Relaxed structures: P-3m1 MgBe2N2(0001) on R-3 MgTiO3(0001)

3 cells of MgBe2N2(0001) on 1 of MgTiO3(0001), with [01-10] along [1-210]; the film is strained by −0.8% and −0.8% in the plane and +0.4% along its normal. The learned potential PET-MAD placed the film on the substrate, for up to three pairs of terminations. DFT then relaxed up to 6 Å on each side of the interface, with the rest of the substrate held and the rest of the film rigid, and the same atoms of each slab alone.

The interface (24 Be, 20 Mg, 24 N, 24 O and 8 Ti atoms), relaxed in r2SCAN+rVV10:
100
Lattice="5.0446 0 0 -2.5223 4.3688 0 0 0 50.4" pbc="T T F"
Mg 2.52 4.367 6.655
O 1.862 0.048 6.984
O 4.069 1.589 6.984
O 1.63 2.729 6.986
Ti -0.003 2.912 7.808
Ti 2.519 1.456 8.317
O 0.848 1.59 9.182
O -1.569 2.838 9.181
O 0.72 4.308 9.181
Mg 0 0.001 10.133
Mg 0 2.913 10.675
O 1.538 0.084 11.598
O 4.203 1.29 11.598
O 1.826 2.995 11.598
Ti 2.522 1.456 12.4
Ti 0 0 13.014
O 3.364 0.166 13.816
O 0.984 1.372 13.816
O 3.219 2.83 13.816
Mg 0 2.913 14.712
Mg 2.522 1.456 15.304
O -0.697 1.538 16.2
O 1.538 2.996 16.2
O -0.842 4.203 16.2
Ti 0 0 17.002
Ti 0 2.913 17.616
O 0.697 1.374 18.418
O -1.68 3.078 18.418
O 0.984 4.285 18.418
Mg 2.523 1.456 19.322
Mg 0 0 19.876
O 1.801 0.066 20.824
O 4.088 1.525 20.824
O 1.681 2.776 20.824
Ti 0.001 2.912 21.698
Ti 2.523 1.456 22.178
O 0.897 1.663 23.022
O -1.529 2.761 23.022
O 0.635 4.312 23.021
Mg -2.521 4.368 23.317
Be 0.89 1.562 25.04
Be -1.611 2.816 25.04
Be 0.725 4.356 25.041
N -2.521 4.368 25.33
N 2.524 1.455 25.516
N 0.001 2.911 25.55
Mg 1.682 0.001 26.901
Mg 4.204 1.453 26.901
Mg 1.686 2.911 26.901
N 0.84 1.45 28.307
N -1.683 2.915 28.307
N 0.848 4.368 28.306
Be 2.523 1.454 28.78
Be 0.001 2.911 28.778
Be -2.521 4.367 28.788
Be 0.842 1.455 30.088
Be -1.68 2.911 30.088
Be 0.842 4.367 30.088
N 2.523 1.455 30.566
N 0.001 2.911 30.566
N -2.521 4.368 30.566
Mg -0.84 1.455 31.968
Mg 1.683 2.911 31.968
Mg -0.84 4.367 31.968
N 0.843 1.455 33.368
N -1.679 2.911 33.368
N 0.843 4.367 33.368
Be 2.524 1.455 33.846
Be 0.002 2.911 33.846
Be -2.52 4.368 33.846
Be 0.842 1.455 35.161
Be -1.68 2.911 35.161
Be 0.842 4.367 35.161
N 2.523 1.455 35.639
N 0.001 2.911 35.639
N -2.521 4.368 35.639
Mg -0.84 1.455 37.04
Mg 1.683 2.911 37.04
Mg -0.84 4.367 37.04
N 0.843 1.455 38.441
N -1.679 2.911 38.441
N 0.843 4.367 38.441
Be 2.524 1.455 38.919
Be 0.002 2.911 38.919
Be -2.52 4.368 38.919
Be 0.842 1.455 40.22
Be -1.68 2.911 40.22
Be 0.842 4.368 40.22
N 2.524 1.455 40.691
N 0.001 2.911 40.691
N -2.521 4.367 40.691
Mg -0.838 1.454 42.094
Mg 1.684 2.911 42.094
Mg -0.838 4.367 42.094
N 0.843 1.453 43.544
N -1.68 2.909 43.544
N 0.843 4.365 43.544
Be 2.524 1.453 43.892
Be 0.002 2.91 43.892
Be -2.521 4.366 43.892

The strained slab of P-3m1 MgBe2N2(0001) alone (24 Be, 12 Mg and 24 N atoms), relaxed in r2SCAN+rVV10:
60
Lattice="5.0446 0 0 -2.5223 4.3688 0 0 0 32" pbc="T T F"
Be 0.843 1.455 6.598
Be -1.679 2.911 6.598
Be 0.843 4.367 6.598
N 2.525 1.455 6.947
N 0.002 2.911 6.947
N -2.52 4.367 6.947
Mg -0.838 1.455 8.398
Mg 1.684 2.911 8.398
Mg -0.838 4.367 8.398
N 0.843 1.455 9.804
N -1.679 2.911 9.804
N 0.843 4.367 9.804
Be 2.525 1.455 10.28
Be 0.002 2.911 10.28
Be -2.52 4.367 10.28
Be 0.843 1.455 11.585
Be -1.679 2.911 11.585
Be 0.843 4.367 11.585
N 2.524 1.455 12.063
N 0.002 2.911 12.063
N -2.52 4.368 12.063
Mg -0.839 1.455 13.464
Mg 1.684 2.911 13.464
Mg -0.839 4.367 13.464
N 0.844 1.455 14.865
N -1.678 2.911 14.865
N 0.844 4.367 14.865
Be 2.525 1.455 15.343
Be 0.003 2.911 15.343
Be -2.519 4.368 15.343
Be 0.843 1.455 16.658
Be -1.679 2.911 16.658
Be 0.843 4.367 16.658
N 2.524 1.455 17.136
N 0.002 2.911 17.136
N -2.52 4.368 17.136
Mg -0.839 1.455 18.537
Mg 1.684 2.911 18.537
Mg -0.839 4.367 18.537
N 0.844 1.455 19.938
N -1.678 2.911 19.938
N 0.844 4.367 19.938
Be 2.525 1.455 20.416
Be 0.003 2.911 20.416
Be -2.519 4.368 20.416
Be 0.843 1.455 21.717
Be -1.679 2.911 21.717
Be 0.843 4.368 21.717
N 2.525 1.455 22.187
N 0.002 2.911 22.187
N -2.52 4.367 22.187
Mg -0.837 1.454 23.591
Mg 1.685 2.911 23.591
Mg -0.837 4.367 23.591
N 0.844 1.453 25.041
N -1.679 2.909 25.041
N 0.844 4.365 25.041
Be 2.525 1.453 25.389
Be 0.003 2.91 25.389
Be -2.52 4.366 25.389
